Relaxed structures from a DFT study of gaseous SiCl(OH); name: chloro(hydroxo)silicon

They can include metastable forms and fragments. An ion may have rearranged or come apart. Learned potentials proposed many of the starting structures.

The neutral form of SiCl(OH) (1 Cl, 1 H, 1 O and 1 Si atoms, singlet), relaxed in ωB97X-D3(BJ):
4
pbc="F F F"
Si -1.085 0.206 -0.122
Cl 0.304 1.784 -0.251
O -0.085 -1.063 0.157
H 0.866 -0.926 0.216

The cation of SiCl(OH) (1 Cl, 1 H, 1 O and 1 Si atoms, charge +1, doublet), relaxed in ωB97X-D3(BJ):
4
pbc="F F F"
Si -0.668 0.12 -0.331
Cl -0.493 2.039 -0.681
O 0.531 -0.614 0.38
H 0.63 -1.544 0.632

The anion of SiCl(OH) (1 Cl, 1 H, 1 O and 1 Si atoms, charge -1, doublet), relaxed in ωB97X-D3(BJ):
4
pbc="F F F"
Si -1.155 0.233 -0.19
Cl 0.535 1.764 -0.177
O -0.154 -1.101 0.25
H 0.775 -0.896 0.117
